Relaxed surfaces of YBiO4 (P2/c)

Miller indices refer to the conventional cell with roughly a = 5.3 Å, b = 5.6 Å, c = 5.5 Å, beta = 95.9°. A slab's termination, or an adsorbate's site, needn't be the most stable one. Unless it was free, the lattice is the bulk crystal's, which may come from another functional.

A (111) slab (8 Bi, 32 O and 8 Y atoms), relaxed in r2SCAN:
48
Lattice="7.6099 0 0 3.721 6.8175 0 0 0 29.0343" pbc="T T F"
O 7.246 2.586 8.446
O 8.349 1.72 8.878
O 4.585 1.257 9.208
O 10.231 5.158 9.409
Y 6.673 0.625 9.845
Bi 4.36 4.069 9.881
Y 8.501 3.736 9.955
Bi 2.973 0.618 10.233
O 4.873 6.547 10.523
O 2.716 2.646 10.668
O 7.645 5.653 10.698
O 6.789 2.637 11.078
O 4.365 4.264 11.919
O 6.394 0.011 12.062
O 3.138 0.634 12.403
O 8.77 4.025 12.439
Bi 8.398 6.043 12.825
Y 4.663 6.178 12.967
Y 3.039 2.891 13.091
Bi 6.884 2.915 13.095
O 8.402 1.577 13.575
O 6.564 4.931 13.611
O 5.115 2.196 13.752
O 3.226 4.951 14.215
O 8.47 6.415 14.819
O 2.859 2.353 15.282
O 5.131 6.436 15.423
O 7.182 2.972 15.46
Bi 1.091 1.634 15.939
Y 4.936 1.658 15.944
Y 7.033 5.188 16.068
Bi 3.298 5.323 16.209
O 6.814 0.524 16.595
O 4.837 3.915 16.632
O 9.191 4.538 16.972
O 3.61 0.285 17.115
O 1.186 1.912 17.956
O 4.051 5.713 18.336
O 5.259 1.903 18.367
O 6.823 4.82 18.511
Bi 5.002 3.931 18.802
Y 7.084 0.813 19.079
Bi 3.615 0.48 19.154
Y 8.912 3.925 19.19
O 9.075 6.209 19.626
O 3.39 3.292 19.827
O 7.236 2.829 20.156
O 8.338 1.963 20.588

A (11-1) slab (8 Bi, 32 O and 8 Y atoms), relaxed in r2SCAN:
48
Lattice="7.3139 0 0 -3.492 6.7614 0 0 0 26.9649" pbc="T T F"
O 0.803 3.901 7.614
O 3.023 1.099 7.827
O 4.681 3.714 7.885
O 6.261 0.671 8.192
Bi -0.76 4.801 8.617
Y 1.002 1.701 8.666
Y 2.837 5.145 8.75
Bi 4.644 1.817 8.752
O -2.329 6.117 8.804
O 0.788 5.8 9.566
O -0.802 3.015 9.674
O 2.619 3.063 9.727
O 4.536 1.534 10.83
O 0.84 1.368 10.971
O 3.063 5.56 10.966
O -1.136 5.155 11.463
Bi 2.7 2.64 11.75
Y 0.954 6.112 11.808
Y -0.963 2.864 11.941
Bi -2.686 6.339 12.012
O 1.123 3.829 12.244
O 4.272 3.5 12.722
O 2.684 0.816 12.773
O 6.211 0.698 12.902
O -2.719 6.004 14.062
O -0.78 3.202 14.243
O 0.808 5.886 14.192
O 2.369 2.873 14.721
Bi 6.178 0.363 14.953
Y 4.455 3.838 15.024
Y 2.538 0.589 15.157
Bi 0.792 4.062 15.215
O 4.628 1.547 15.502
O 0.429 1.142 15.999
O 2.652 5.334 15.994
O -1.044 5.168 16.135
O 0.873 3.639 17.238
O 4.294 3.687 17.29
O 2.704 0.902 17.399
O 5.821 0.585 18.161
Y 0.655 1.556 18.215
Bi -1.152 4.885 18.213
Bi 4.252 1.901 18.348
Y 2.49 5 18.299
O -2.769 6.031 18.773
O -1.189 2.988 19.08
O 0.469 5.603 19.138
O 2.689 2.801 19.351

A (101) slab (6 Bi, 24 O and 6 Y atoms), relaxed in r2SCAN:
36
Lattice="5.5085 0 0 0 7.8487 0 0 0 28.5524" pbc="T T F"
O 0.342 1.145 9.191
O 0.003 2.44 9.685
O 2.705 3.011 9.684
Bi 3.771 4.965 9.681
O 2.778 6.871 9.835
Y 3.687 1.012 9.903
O 5.401 5.029 11.086
Bi 1.33 3.097 11.336
O 2.613 4.787 11.594
Y 1.291 6.887 11.603
O 4.947 0.505 11.684
O 2.235 1.154 11.657
O 0.286 3.122 13.093
O 2.989 6.876 13.277
Bi 3.897 0.912 13.403
Y 4.192 4.784 13.399
O 3.084 2.763 13.604
O 0.289 6.456 13.601
O 2.425 4.778 14.948
O 5.22 1.086 14.952
Bi 1.612 6.629 15.15
Y 1.317 2.757 15.153
O 2.52 0.665 15.275
O 5.223 4.419 15.459
Y 4.218 0.655 16.949
O 3.273 6.387 16.895
O 0.562 7.036 16.869
O 2.896 2.754 16.958
Bi 4.179 4.444 17.216
O 0.108 2.512 17.467
Y 1.822 6.529 18.65
O 2.731 0.67 18.717
Bi 1.737 2.576 18.872
O 2.803 4.53 18.869
O 5.505 5.101 18.867
O 5.167 6.396 19.361

A (11-1) slab (12 Bi, 48 O and 12 Y atoms), relaxed in r2SCAN with the first 24 atoms held:
72
Lattice="7.3139 0 0 -3.492 6.7614 0 0 0 33.3536" pbc="T T F"
O -2.697 6.006 14.039
O -0.793 3.213 14.228
O 0.786 5.883 14.211
O 2.374 2.874 14.705
Bi 6.194 0.378 14.976
Y 4.447 3.839 15.033
Y 2.537 0.59 15.127
Bi 0.791 4.051 15.184
O 4.61 1.554 15.454
O 0.463 1.215 15.931
O 2.706 5.307 15.948
O -1.125 5.184 16.121
O 0.795 3.732 17.233
O 2.699 0.94 17.423
O 4.278 3.609 17.406
O 5.866 0.6 17.9
Y 0.626 1.565 18.227
Bi -1.12 4.865 18.17
Y 2.537 5.077 18.321
Bi 4.283 1.777 18.378
O -2.704 6.042 18.648
O -1.116 3.033 19.142
O 0.463 5.703 19.125
O 2.367 2.91 19.315
O 0.806 3.918 7.623
O 3.018 1.112 7.824
O 4.679 3.718 7.901
O 6.259 0.674 8.188
Bi -0.762 4.808 8.631
Y 0.999 1.707 8.669
Y 2.829 5.147 8.746
Bi 4.642 1.815 8.753
O -2.334 6.125 8.8
O 0.785 5.822 9.567
O -0.791 3.015 9.676
O 2.608 3.066 9.734
O 4.54 1.546 10.832
O 0.836 1.369 10.979
O 3.052 5.562 10.959
O -1.139 5.156 11.441
Bi 2.699 2.647 11.755
Y 0.951 6.119 11.814
Y -0.969 2.86 11.939
Bi -2.693 6.332 12.003
O 1.12 3.832 12.261
O 4.269 3.516 12.726
O 2.698 0.82 12.766
O 6.203 0.69 12.915
O 4.273 1.465 20.439
O 0.464 1.335 20.588
O 2.715 5.4 20.627
O -1.45 5.084 21.092
Bi 2.363 2.584 21.351
Y 0.639 6.056 21.415
Y -1.281 2.796 21.54
Bi -3.029 6.269 21.599
O 0.809 3.76 21.912
O 2.326 0.786 22.374
O 3.932 3.354 22.394
O 5.936 0.608 22.522
O -2.938 5.85 23.619
O 0.461 5.901 23.678
O -1.115 3.094 23.786
Bi 5.834 0.339 24.601
O 2.004 2.791 24.554
Y 4.155 3.769 24.607
Y 2.164 0.448 24.685
Bi 0.432 4.108 24.722
O 4.217 1.48 25.165
O 0.145 1.042 25.53
O 2.305 5.198 25.453
O -1.136 4.998 25.731
